Relaxed structures from a DFT study of Mg at the Σ5 (310)[001] symmetric tilt grain boundary in bcc Mo

They can include metastable forms and reference structures, such as a clean host or a free molecule. Learned potentials proposed many of the starting structures, and made any amorphous part.

A periodic cell (MgMo129), relaxed in r2SCAN with the first 15 atoms held:
130
Lattice="7.8769 4.9818 0 -7.8769 4.9818 0 0 0 26.3914" pbc="T T T"
Mo -4.726 4.444 0
Mo -1.575 4.444 0
Mo 1.575 4.444 0
Mo 4.726 4.444 0
Mo 0 9.426 0
Mo -1.998 1.502 1.194
Mo 1.153 1.502 1.194
Mo -3.573 6.484 1.194
Mo -0.422 6.484 1.194
Mo 2.728 6.484 1.194
Mo -1.153 1.502 25.198
Mo 1.998 1.502 25.198
Mo -2.728 6.484 25.198
Mo 0.422 6.484 25.198
Mo 3.573 6.484 25.198
Mo -3.467 3.497 2.112
Mo -0.317 3.497 2.111
Mo 2.833 3.498 2.111
Mo -1.893 8.479 2.109
Mo 1.258 8.48 2.112
Mo -0.335 0.486 3.108
Mo -5.061 5.469 3.109
Mo -1.911 5.468 3.107
Mo 1.241 5.468 3.108
Mo 4.391 5.468 3.11
Mo -1.901 2.496 4.114
Mo 1.249 2.495 4.112
Mo -3.478 7.477 4.115
Mo -0.325 7.478 4.115
Mo 2.826 7.477 4.111
Mo -6.626 4.482 5.098
Mo -3.475 4.479 5.098
Mo -0.323 4.478 5.095
Mo 2.828 4.482 5.097
Mo 5.977 4.481 5.096
Mo -0.325 1.487 6.088
Mo -5.051 6.474 6.091
Mo -1.901 6.47 6.085
Mo 1.25 6.472 6.09
Mo 4.4 6.469 6.091
Mo -5.049 3.489 7.091
Mo -1.898 3.489 7.101
Mo 1.25 3.488 7.095
Mo 4.403 3.487 7.1
Mo -0.324 8.47 7.098
Mo -6.622 5.477 8.095
Mo -3.468 5.474 8.084
Mo -0.322 5.473 8.076
Mo 2.831 5.48 8.097
Mo 5.982 5.482 8.092
Mo -3.473 2.484 9.074
Mo -0.316 2.482 9.066
Mo 2.832 2.482 9.08
Mo -1.894 7.465 9.061
Mo 1.258 7.462 9.071
Mo -5.058 4.48 10.08
Mo -1.9 4.49 10.092
Mo 1.254 4.489 10.08
Mo 4.405 4.502 10.081
Mo -0.331 9.482 10.08
Mo -3.478 6.461 11.046
Mo -0.286 6.481 11.003
Mo -1.885 1.478 11.091
Mo 1.259 1.47 11.083
Mo 2.856 6.465 11.097
Mo -0.355 3.428 11.959
Mo -3.557 3.475 12.012
Mo 2.753 3.481 11.997
Mo 1.147 8.436 12.002
Mo -1.992 8.45 11.991
Mo 0.008 0.519 13.199
Mo -4.726 5.485 13.197
Mo 1.581 5.485 13.195
Mo 4.724 5.499 13.19
Mg -1.574 5.593 13.195
Mo -2.794 3.43 14.434
Mo 0.407 3.475 14.382
Mo 3.581 3.453 14.391
Mo -1.155 8.45 14.403
Mo 1.976 8.463 14.395
Mo -1.264 1.479 15.299
Mo 1.874 1.486 15.295
Mo 0.33 6.463 15.345
Mo 3.47 6.454 15.307
Mo -2.861 6.482 15.387
Mo -4.405 4.492 16.313
Mo -1.251 4.493 16.301
Mo 1.906 4.483 16.311
Mo 5.055 4.503 16.311
Mo 0.32 9.487 16.31
Mo -2.834 2.484 17.325
Mo 0.323 2.487 17.318
Mo 3.469 2.482 17.321
Mo -1.256 7.467 17.331
Mo 1.895 7.467 17.31
Mo -5.979 5.482 18.296
Mo -2.827 5.476 18.318
Mo 0.319 5.477 18.309
Mo 3.473 5.479 18.298
Mo 6.622 5.484 18.302
Mo -4.402 3.489 19.297
Mo -1.254 3.491 19.291
Mo 1.897 3.491 19.301
Mo 5.049 3.49 19.294
Mo 0.322 8.471 19.291
Mo 0.324 1.489 20.3
Mo -4.402 6.474 20.302
Mo -1.251 6.472 20.307
Mo 1.898 6.476 20.3
Mo 5.049 6.47 20.303
Mo -5.976 4.483 21.294
Mo -2.825 4.478 21.297
Mo 0.327 4.48 21.294
Mo 3.477 4.483 21.294
Mo 6.627 4.481 21.296
Mo -1.249 2.497 22.278
Mo 1.901 2.495 22.281
Mo -2.824 7.478 22.277
Mo 0.327 7.478 22.277
Mo 3.478 7.478 22.28
Mo 0.335 0.487 23.282
Mo -4.392 5.469 23.283
Mo -1.242 5.469 23.285
Mo 1.909 5.468 23.282
Mo 5.06 5.468 23.284
Mo -2.834 3.497 24.283
Mo 0.316 3.497 24.281
Mo 3.468 3.497 24.282
Mo -1.257 8.479 24.284
Mo 1.893 8.479 24.282

A periodic cell (MgMo129), relaxed in r2SCAN with the first 15 atoms held:
130
Lattice="7.8769 4.9818 0 -7.8769 4.9818 0 0 0 26.3914" pbc="T T T"
Mo -4.726 4.444 0
Mo -1.575 4.444 0
Mo 1.575 4.444 0
Mo 4.726 4.444 0
Mo 0 9.426 0
Mo -1.998 1.502 1.194
Mo 1.153 1.502 1.194
Mo -3.573 6.484 1.194
Mo -0.422 6.484 1.194
Mo 2.728 6.484 1.194
Mo -1.153 1.502 25.198
Mo 1.998 1.502 25.198
Mo -2.728 6.484 25.198
Mo 0.422 6.484 25.198
Mo 3.573 6.484 25.198
Mo -3.471 3.495 2.111
Mo -0.321 3.496 2.112
Mo 2.829 3.497 2.114
Mo -1.896 8.478 2.111
Mo 1.254 8.479 2.115
Mo -0.34 0.484 3.11
Mo -5.066 5.466 3.104
Mo -1.916 5.467 3.11
Mo 1.234 5.465 3.103
Mo 4.385 5.465 3.111
Mo -1.909 2.491 4.113
Mo 1.241 2.494 4.115
Mo -3.485 7.472 4.115
Mo -0.333 7.472 4.115
Mo 2.818 7.475 4.116
Mo -6.636 4.478 5.104
Mo -3.485 4.475 5.096
Mo -0.334 4.476 5.098
Mo 2.819 4.476 5.103
Mo 5.969 4.474 5.096
Mo -0.337 1.481 6.094
Mo -5.059 6.462 6.086
Mo -1.911 6.467 6.1
Mo 1.236 6.463 6.082
Mo 4.389 6.464 6.094
Mo -5.065 3.477 7.104
Mo -1.913 3.481 7.096
Mo 1.24 3.478 7.105
Mo 4.39 3.476 7.089
Mo -0.342 8.457 7.089
Mo -6.639 5.466 8.099
Mo -3.489 5.471 8.079
Mo -0.333 5.471 8.085
Mo 2.816 5.47 8.094
Mo 5.965 5.47 8.087
Mo -3.485 2.483 9.076
Mo -0.34 2.482 9.079
Mo 2.807 2.467 9.069
Mo 1.24 7.442 9.068
Mo -1.918 7.466 9.11
Mo 4.359 4.494 10.049
Mo -0.317 9.476 10.042
Mo -5.057 4.484 10.082
Mo -1.918 4.468 10.082
Mo 1.232 4.476 10.086
Mo -3.496 6.408 11.049
Mo -1.895 1.444 11.084
Mo 1.246 1.479 11.09
Mo -0.3 6.428 11.057
Mo 2.833 6.459 11.081
Mo -3.573 3.453 12.004
Mo -0.427 3.466 12.002
Mo 2.741 3.468 11.993
Mg -1.991 8.425 12.028
Mo 1.143 8.456 11.991
Mo 0 0.529 13.208
Mo -4.705 5.514 13.196
Mo -1.558 5.509 13.188
Mo 1.588 5.511 13.2
Mo 4.719 5.605 13.267
Mo -2.725 3.493 14.394
Mo 0.42 3.479 14.39
Mo 3.58 3.501 14.387
Mo 2.02 8.457 14.38
Mo -1.128 8.466 14.478
Mo -1.256 1.502 15.318
Mo 1.898 1.488 15.305
Mo -2.825 6.473 15.306
Mo 0.331 6.474 15.305
Mo 3.479 6.476 15.321
Mo -4.388 4.507 16.307
Mo -1.23 4.506 16.313
Mo 1.915 4.5 16.306
Mo 5.071 4.496 16.316
Mo 0.336 9.477 16.307
Mo -2.814 2.494 17.32
Mo 0.339 2.487 17.314
Mo 3.49 2.492 17.314
Mo -1.239 7.471 17.335
Mo 1.91 7.476 17.322
Mo -5.96 5.494 18.303
Mo -2.81 5.49 18.301
Mo 0.337 5.487 18.303
Mo 3.488 5.486 18.301
Mo 6.638 5.49 18.304
Mo -4.39 3.497 19.294
Mo -1.24 3.497 19.294
Mo 1.911 3.498 19.294
Mo 5.062 3.495 19.296
Mo 0.337 8.479 19.291
Mo 0.333 1.496 20.303
Mo -4.394 6.477 20.298
Mo -1.242 6.476 20.306
Mo 1.91 6.477 20.303
Mo 5.059 6.478 20.304
Mo -5.966 4.486 21.295
Mo -2.816 4.486 21.293
Mo 0.335 4.486 21.294
Mo 3.484 4.486 21.295
Mo 6.636 4.486 21.295
Mo -1.241 2.501 22.278
Mo 1.909 2.5 22.277
Mo -2.816 7.482 22.278
Mo 0.335 7.483 22.278
Mo 3.484 7.482 22.277
Mo 0.339 0.491 23.283
Mo -4.387 5.472 23.282
Mo -1.236 5.473 23.283
Mo 1.915 5.472 23.283
Mo 5.065 5.473 23.285
Mo -2.831 3.5 24.282
Mo 0.32 3.5 24.282
Mo 3.471 3.499 24.281
Mo -1.256 8.482 24.282
Mo 1.894 8.481 24.282

A periodic cell (MgMo129), relaxed in r2SCAN with the first 15 atoms held:
130
Lattice="7.8769 4.9818 0 -7.8769 4.9818 0 0 0 26.3914" pbc="T T T"
Mo -4.726 4.444 0
Mo -1.575 4.444 0
Mo 1.575 4.444 0
Mo 4.726 4.444 0
Mo 0 9.426 0
Mo -1.998 1.502 1.194
Mo 1.153 1.502 1.194
Mo -3.573 6.484 1.194
Mo -0.422 6.484 1.194
Mo 2.728 6.484 1.194
Mo -1.153 1.502 25.198
Mo 1.998 1.502 25.198
Mo -2.728 6.484 25.198
Mo 0.422 6.484 25.198
Mo 3.573 6.484 25.198
Mo -3.471 3.498 2.113
Mo -0.321 3.497 2.107
Mo 2.83 3.497 2.114
Mo -1.895 8.48 2.113
Mo 1.255 8.479 2.106
Mo -0.339 0.488 3.11
Mo -5.066 5.467 3.11
Mo -1.914 5.468 3.11
Mo 1.238 5.47 3.11
Mo 4.388 5.468 3.109
Mo -1.903 2.496 4.113
Mo 1.249 2.498 4.119
Mo -3.481 7.478 4.114
Mo -0.332 7.479 4.119
Mo 2.821 7.478 4.113
Mo -6.628 4.48 5.092
Mo -3.479 4.485 5.103
Mo -0.332 4.48 5.093
Mo 2.821 4.481 5.103
Mo 5.972 4.481 5.102
Mo -0.33 1.488 6.098
Mo -5.055 6.471 6.081
Mo -1.907 6.472 6.084
Mo 1.243 6.471 6.096
Mo 4.394 6.472 6.089
Mo -5.06 3.491 7.09
Mo -1.905 3.491 7.086
Mo 1.245 3.489 7.103
Mo 4.394 3.492 7.095
Mo -0.33 8.47 7.101
Mo -6.632 5.474 8.084
Mo -3.476 5.491 8.117
Mo -0.32 5.473 8.087
Mo 2.827 5.49 8.098
Mo 5.97 5.493 8.093
Mo 2.794 2.5 9.047
Mo -1.869 7.489 9.043
Mo -3.481 2.469 9.073
Mo -0.341 2.488 9.077
Mo 1.254 7.465 9.078
Mo -1.884 4.452 10.046
Mo -5.085 4.457 10.056
Mo 1.248 4.504 10.091
Mo 4.388 4.465 10.098
Mo -0.332 9.489 10.086
Mo -1.887 1.484 11.08
Mo 1.296 1.484 11.079
Mg -3.455 6.449 11.101
Mo -0.359 6.476 11.092
Mo 2.831 6.473 11.094
Mo -3.552 3.508 11.98
Mo -0.419 3.475 11.996
Mo 2.686 3.518 12.027
Mo -1.959 8.528 12.032
Mo 1.165 8.463 11.999
Mo -0.025 0.546 13.178
Mo -1.525 5.468 13.246
Mo 1.587 5.532 13.216
Mo 4.731 5.541 13.198
Mo -4.766 5.492 13.282
Mo -2.734 3.453 14.394
Mo 0.422 3.471 14.392
Mo 3.579 3.485 14.385
Mo -1.136 8.449 14.387
Mo 1.998 8.465 14.389
Mo -1.256 1.472 15.323
Mo 1.891 1.473 15.312
Mo -2.835 6.456 15.293
Mo 0.318 6.453 15.327
Mo 3.467 6.458 15.319
Mo -4.386 4.487 16.318
Mo -1.242 4.483 16.313
Mo 1.911 4.485 16.31
Mo 5.065 4.485 16.31
Mo 0.336 9.47 16.316
Mo -2.822 2.477 17.321
Mo 0.328 2.481 17.319
Mo 3.48 2.479 17.309
Mo -1.25 7.457 17.314
Mo 1.903 7.46 17.319
Mo -5.972 5.476 18.3
Mo -2.821 5.476 18.297
Mo 0.329 5.475 18.306
Mo 3.481 5.474 18.302
Mo 6.63 5.474 18.306
Mo -4.398 3.486 19.295
Mo -1.246 3.485 19.293
Mo 1.906 3.486 19.293
Mo 5.056 3.485 19.292
Mo 0.329 8.466 19.294
Mo 0.329 1.486 20.302
Mo -4.396 6.469 20.3
Mo -1.246 6.468 20.301
Mo 1.905 6.468 20.302
Mo 5.056 6.468 20.303
Mo -5.971 4.478 21.294
Mo -2.82 4.479 21.294
Mo 0.331 4.477 21.295
Mo 3.482 4.479 21.295
Mo 6.633 4.477 21.294
Mo -1.244 2.494 22.277
Mo 1.906 2.494 22.277
Mo -2.82 7.476 22.277
Mo 0.33 7.475 22.276
Mo 3.481 7.477 22.277
Mo 0.337 0.485 23.283
Mo -4.389 5.467 23.283
Mo -1.239 5.467 23.283
Mo 1.912 5.468 23.283
Mo 5.063 5.468 23.284
Mo -2.832 3.497 24.282
Mo 0.318 3.496 24.283
Mo 3.469 3.497 24.282
Mo -1.258 8.479 24.282
Mo 1.894 8.478 24.282

A periodic cell (MgMo129), relaxed in r2SCAN with the first 15 atoms held:
130
Lattice="7.8769 4.9818 0 -7.8769 4.9818 0 0 0 26.3914" pbc="T T T"
Mo -4.726 4.444 0
Mo -1.575 4.444 0
Mo 1.575 4.444 0
Mo 4.726 4.444 0
Mo 0 9.426 0
Mo -1.998 1.502 1.194
Mo 1.153 1.502 1.194
Mo -3.573 6.484 1.194
Mo -0.422 6.484 1.194
Mo 2.728 6.484 1.194
Mo -1.153 1.502 25.198
Mo 1.998 1.502 25.198
Mo -2.728 6.484 25.198
Mo 0.422 6.484 25.198
Mo 3.573 6.484 25.198
Mo -3.47 3.501 2.114
Mo -0.321 3.497 2.111
Mo 2.83 3.5 2.115
Mo -1.896 8.479 2.115
Mo 1.256 8.479 2.115
Mo -0.338 0.487 3.11
Mo -5.067 5.472 3.116
Mo -1.916 5.469 3.11
Mo 1.236 5.467 3.111
Mo 4.39 5.472 3.113
Mo -1.907 2.496 4.12
Mo 1.243 2.495 4.12
Mo -3.481 7.478 4.113
Mo -0.334 7.481 4.121
Mo 2.814 7.478 4.111
Mo -6.637 4.479 5.095
Mo -3.485 4.478 5.108
Mo -0.332 4.481 5.1
Mo 2.82 4.481 5.109
Mo 5.973 4.479 5.095
Mo -0.334 1.491 6.088
Mo -5.06 6.472 6.1
Mo -1.91 6.472 6.086
Mo 1.244 6.473 6.089
Mo 4.392 6.47 6.098
Mo -5.058 3.48 7.097
Mo -1.908 3.502 7.104
Mo 1.239 3.501 7.101
Mo 4.385 3.484 7.096
Mo -0.336 8.474 7.124
Mo -6.609 5.5 8.065
Mo -3.476 5.482 8.096
Mo -0.332 5.465 8.093
Mo 2.809 5.479 8.099
Mo 5.932 5.503 8.052
Mo -0.334 2.45 9.098
Mo -3.48 2.491 9.081
Mo 2.808 2.489 9.085
Mo -1.943 7.427 9.054
Mo 1.267 7.437 9.066
Mo -5.097 4.489 10.082
Mo -1.917 4.493 10.089
Mo 1.241 4.491 10.088
Mo 4.423 4.493 10.09
Mg -0.358 9.478 10.073
Mo -1.92 1.526 11.127
Mo 1.281 1.504 11.124
Mo -3.473 6.45 11.082
Mo -0.331 6.486 11.061
Mo 2.824 6.459 11.086
Mo -3.574 3.477 11.997
Mo -0.41 3.497 12.003
Mo 2.732 3.482 12.004
Mo 1.182 8.408 12.036
Mo -2.048 8.422 12.054
Mo 0.003 0.507 13.179
Mo -4.718 5.525 13.203
Mo -1.567 5.522 13.197
Mo 1.581 5.512 13.198
Mo 4.722 5.503 13.202
Mo -2.725 3.475 14.385
Mo 0.431 3.465 14.391
Mo 3.574 3.465 14.399
Mo -1.159 8.448 14.4
Mo 2 8.451 14.383
Mo -1.255 1.472 15.295
Mo 1.896 1.468 15.31
Mo -2.828 6.457 15.314
Mo 0.323 6.455 15.313
Mo 3.474 6.454 15.313
Mo -4.384 4.486 16.311
Mo -1.236 4.483 16.302
Mo 1.913 4.486 16.309
Mo 5.065 4.49 16.313
Mo 0.34 9.469 16.309
Mo -2.817 2.478 17.312
Mo 0.331 2.476 17.313
Mo 3.483 2.478 17.317
Mo -1.243 7.458 17.315
Mo 1.908 7.46 17.314
Mo -5.969 5.476 18.3
Mo -2.818 5.475 18.298
Mo 0.332 5.473 18.299
Mo 3.483 5.475 18.301
Mo 6.634 5.476 18.297
Mo -4.394 3.484 19.291
Mo -1.242 3.485 19.289
Mo 1.907 3.485 19.292
Mo 5.057 3.485 19.292
Mo 0.332 8.467 19.29
Mo 0.332 1.486 20.3
Mo -4.393 6.468 20.3
Mo -1.243 6.468 20.3
Mo 1.907 6.468 20.299
Mo 5.058 6.469 20.299
Mo -5.968 4.478 21.292
Mo -2.817 4.479 21.291
Mo 0.333 4.478 21.292
Mo 3.485 4.479 21.293
Mo 6.635 4.479 21.292
Mo -1.243 2.495 22.275
Mo 1.907 2.494 22.276
Mo -2.819 7.476 22.276
Mo 0.332 7.477 22.275
Mo 3.483 7.476 22.276
Mo 0.338 0.486 23.282
Mo -4.388 5.468 23.282
Mo -1.237 5.468 23.281
Mo 1.913 5.468 23.282
Mo 5.065 5.468 23.281
Mo -2.831 3.498 24.28
Mo 0.32 3.497 24.28
Mo 3.47 3.498 24.281
Mo -1.256 8.48 24.282
Mo 1.894 8.479 24.281

A slab (MgMo129), relaxed in r2SCAN with the first 15 atoms held:
130
Lattice="7.8769 4.9818 0 -7.8769 4.9818 0 0 0 37.72" pbc="T T F"
Mo -1.161 1.522 17.173
Mo 1.989 1.522 17.173
Mo -2.737 6.504 17.173
Mo 0.414 6.504 17.173
Mo 3.565 6.504 17.173
Mo -4.721 4.457 18.357
Mo -1.57 4.457 18.357
Mo 1.581 4.457 18.357
Mo 4.732 4.457 18.357
Mo 0.005 9.439 18.357
Mo -1.973 1.498 19.564
Mo 1.178 1.498 19.564
Mo -3.548 6.48 19.564
Mo -0.397 6.48 19.564
Mo 2.754 6.48 19.564
Mo -2.816 3.4 6.494
Mo 0.334 3.401 6.494
Mo 3.485 3.401 6.494
Mo -1.241 8.382 6.494
Mo 1.91 8.382 6.494
Mo -1.244 1.564 7.283
Mo 1.906 1.564 7.283
Mo -2.82 6.546 7.283
Mo 0.331 6.546 7.283
Mo 3.482 6.546 7.283
Mo -4.397 4.499 8.247
Mo -1.246 4.499 8.247
Mo 1.905 4.499 8.247
Mo 5.056 4.499 8.247
Mo 0.33 9.48 8.247
Mo -2.819 2.492 9.291
Mo 0.332 2.492 9.291
Mo 3.483 2.492 9.291
Mo -1.243 7.474 9.291
Mo 1.907 7.474 9.291
Mo -5.971 5.481 10.257
Mo -2.82 5.481 10.257
Mo 0.331 5.481 10.257
Mo 3.481 5.481 10.257
Mo 6.632 5.481 10.258
Mo -4.394 3.5 11.271
Mo -1.243 3.5 11.271
Mo 1.908 3.5 11.271
Mo 5.058 3.5 11.271
Mo 0.332 8.482 11.271
Mo 0.325 1.511 12.265
Mo -4.401 6.493 12.265
Mo -1.25 6.492 12.265
Mo 1.901 6.492 12.266
Mo 5.051 6.492 12.266
Mo -5.977 4.502 13.258
Mo -2.827 4.502 13.258
Mo 0.324 4.502 13.258
Mo 3.475 4.502 13.258
Mo 6.626 4.502 13.258
Mo -1.249 2.517 14.249
Mo 1.902 2.516 14.249
Mo -2.825 7.498 14.249
Mo 0.326 7.498 14.249
Mo 3.477 7.498 14.249
Mo 0.33 0.508 15.248
Mo -4.396 5.49 15.247
Mo -1.245 5.49 15.248
Mo 1.906 5.49 15.248
Mo 5.057 5.49 15.247
Mo -2.838 3.518 16.25
Mo 0.312 3.518 16.249
Mo 3.463 3.518 16.248
Mo -1.263 8.5 16.25
Mo 1.888 8.5 16.25
Mo -3.454 3.494 20.469
Mo -0.304 3.495 20.47
Mo 2.847 3.495 20.468
Mo -1.88 8.476 20.465
Mo 1.27 8.477 20.47
Mo -0.317 0.482 21.474
Mo -5.043 5.466 21.475
Mo -1.893 5.465 21.474
Mo 1.257 5.464 21.475
Mo 4.408 5.465 21.474
Mo -1.887 2.497 22.488
Mo 1.263 2.496 22.48
Mo -3.462 7.478 22.486
Mo -0.311 7.478 22.486
Mo 2.841 7.478 22.48
Mo -6.609 4.484 23.462
Mo -3.459 4.481 23.465
Mo -0.308 4.481 23.465
Mo 2.845 4.484 23.461
Mo 5.994 4.48 23.46
Mo -0.307 1.489 24.453
Mo -5.031 6.476 24.463
Mo -1.882 6.474 24.456
Mo 1.266 6.476 24.463
Mo 4.419 6.471 24.454
Mo -5.035 3.49 25.453
Mo -1.889 3.495 25.483
Mo 1.257 3.49 25.453
Mo 4.412 3.491 25.466
Mo -0.315 8.472 25.465
Mo -6.61 5.479 26.457
Mo -3.458 5.478 26.455
Mo -0.319 5.478 26.455
Mo 2.834 5.479 26.457
Mo 5.989 5.479 26.451
Mo -3.464 2.483 27.441
Mo -0.304 2.483 27.44
Mo 2.847 2.474 27.457
Mo -1.884 7.458 27.458
Mo 1.264 7.456 27.456
Mo -5.022 4.458 28.423
Mo 1.258 4.458 28.422
Mo 4.419 4.489 28.43
Mo -0.307 9.47 28.43
Mo -1.882 4.486 28.502
Mo -1.882 1.503 29.487
Mo 1.27 1.502 29.476
Mo -3.473 6.497 29.453
Mo -0.293 6.497 29.454
Mo 2.841 6.484 29.474
Mo -3.507 3.5 30.375
Mo -0.268 3.5 30.373
Mo 2.857 3.556 30.424
Mo -1.886 8.522 30.426
Mo 1.247 8.538 30.425
Mo -0.313 0.39 31.235
Mo -5.023 5.411 31.208
Mo 1.254 5.411 31.206
Mo 4.424 5.375 31.234
Mg -1.884 5.587 31.654

A slab (MgMo130), relaxed in r2SCAN with the first 15 atoms held:
131
Lattice="7.8769 4.9818 0 -7.8769 4.9818 0 0 0 37.72" pbc="T T F"
Mo -1.161 1.522 17.173
Mo 1.989 1.522 17.173
Mo -2.737 6.504 17.173
Mo 0.414 6.504 17.173
Mo 3.565 6.504 17.173
Mo -4.721 4.457 18.357
Mo -1.57 4.457 18.357
Mo 1.581 4.457 18.357
Mo 4.732 4.457 18.357
Mo 0.005 9.439 18.357
Mo -1.973 1.498 19.564
Mo 1.178 1.498 19.564
Mo -3.548 6.48 19.564
Mo -0.397 6.48 19.564
Mo 2.754 6.48 19.564
Mg 0.325 0.574 5.14
Mo -2.862 3.416 6.491
Mo 0.329 3.386 6.485
Mo 3.519 3.417 6.492
Mo -1.238 8.396 6.464
Mo 1.895 8.398 6.462
Mo -1.275 1.561 7.287
Mo 1.925 1.561 7.285
Mo -2.837 6.544 7.296
Mo 3.484 6.545 7.296
Mo 0.325 6.558 7.274
Mo -1.256 4.51 8.24
Mo 1.904 4.509 8.24
Mo 0.325 9.472 8.24
Mo -4.402 4.503 8.255
Mo 5.05 4.502 8.255
Mo -2.821 2.499 9.297
Mo 0.326 2.498 9.288
Mo 3.473 2.499 9.298
Mo -1.254 7.476 9.286
Mo 1.907 7.476 9.286
Mo 0.326 5.486 10.249
Mo -5.976 5.489 10.259
Mo -2.821 5.486 10.259
Mo 3.473 5.486 10.259
Mo 6.627 5.489 10.26
Mo -4.399 3.506 11.268
Mo -1.246 3.506 11.268
Mo 1.9 3.506 11.268
Mo 5.054 3.506 11.268
Mo 0.328 8.486 11.262
Mo 0.321 1.512 12.263
Mo -4.406 6.496 12.268
Mo -1.255 6.496 12.263
Mo 1.897 6.496 12.263
Mo 5.049 6.495 12.269
Mo -5.981 4.502 13.258
Mo -2.83 4.505 13.258
Mo 0.321 4.505 13.255
Mo 3.472 4.505 13.258
Mo 6.623 4.502 13.259
Mo -1.252 2.517 14.248
Mo 1.898 2.517 14.248
Mo -2.828 7.501 14.248
Mo 0.323 7.5 14.248
Mo 3.474 7.5 14.248
Mo 0.328 0.51 15.247
Mo -4.397 5.491 15.248
Mo -1.247 5.491 15.247
Mo 1.903 5.491 15.247
Mo 5.054 5.491 15.249
Mo -2.84 3.519 16.249
Mo 0.311 3.519 16.247
Mo 3.461 3.519 16.249
Mo -1.265 8.501 16.249
Mo 1.886 8.501 16.249
Mo -3.456 3.494 20.467
Mo -0.305 3.494 20.467
Mo 2.845 3.494 20.468
Mo -1.881 8.475 20.467
Mo 1.27 8.475 20.467
Mo -0.32 0.481 21.474
Mo -5.046 5.463 21.474
Mo -1.895 5.463 21.474
Mo 1.256 5.463 21.474
Mo 4.407 5.463 21.474
Mo -1.889 2.494 22.485
Mo 1.262 2.494 22.485
Mo -3.464 7.476 22.485
Mo -0.313 7.476 22.485
Mo 2.838 7.476 22.485
Mo -6.61 4.479 23.462
Mo -3.46 4.479 23.462
Mo -0.309 4.48 23.462
Mo 2.842 4.48 23.462
Mo 5.993 4.479 23.462
Mo -0.31 1.489 24.46
Mo -5.036 6.471 24.46
Mo -1.885 6.471 24.46
Mo 1.266 6.471 24.46
Mo 4.417 6.471 24.46
Mo -5.043 3.486 25.463
Mo -1.892 3.486 25.463
Mo 1.259 3.486 25.463
Mo 4.409 3.486 25.463
Mo -0.317 8.468 25.463
Mo -6.618 5.472 26.453
Mo -3.467 5.472 26.453
Mo -0.316 5.472 26.453
Mo 2.835 5.472 26.453
Mo 5.986 5.472 26.453
Mo -3.462 2.472 27.463
Mo -0.311 2.472 27.463
Mo 2.84 2.472 27.463
Mo -1.887 7.454 27.463
Mo 1.264 7.454 27.463
Mo -5.037 4.468 28.431
Mo -1.886 4.468 28.431
Mo 1.265 4.468 28.431
Mo 4.415 4.468 28.431
Mo -0.311 9.45 28.431
Mo -1.887 1.493 29.477
Mo 1.264 1.493 29.477
Mo -3.462 6.475 29.477
Mo -0.312 6.475 29.477
Mo 2.839 6.475 29.477
Mo -3.467 3.54 30.439
Mo -0.316 3.54 30.439
Mo 2.834 3.54 30.439
Mo -1.892 8.522 30.439
Mo 1.259 8.522 30.439
Mo -0.312 0.396 31.229
Mo -5.038 5.377 31.229
Mo -1.887 5.377 31.229
Mo 1.264 5.378 31.229
Mo 4.414 5.377 31.229
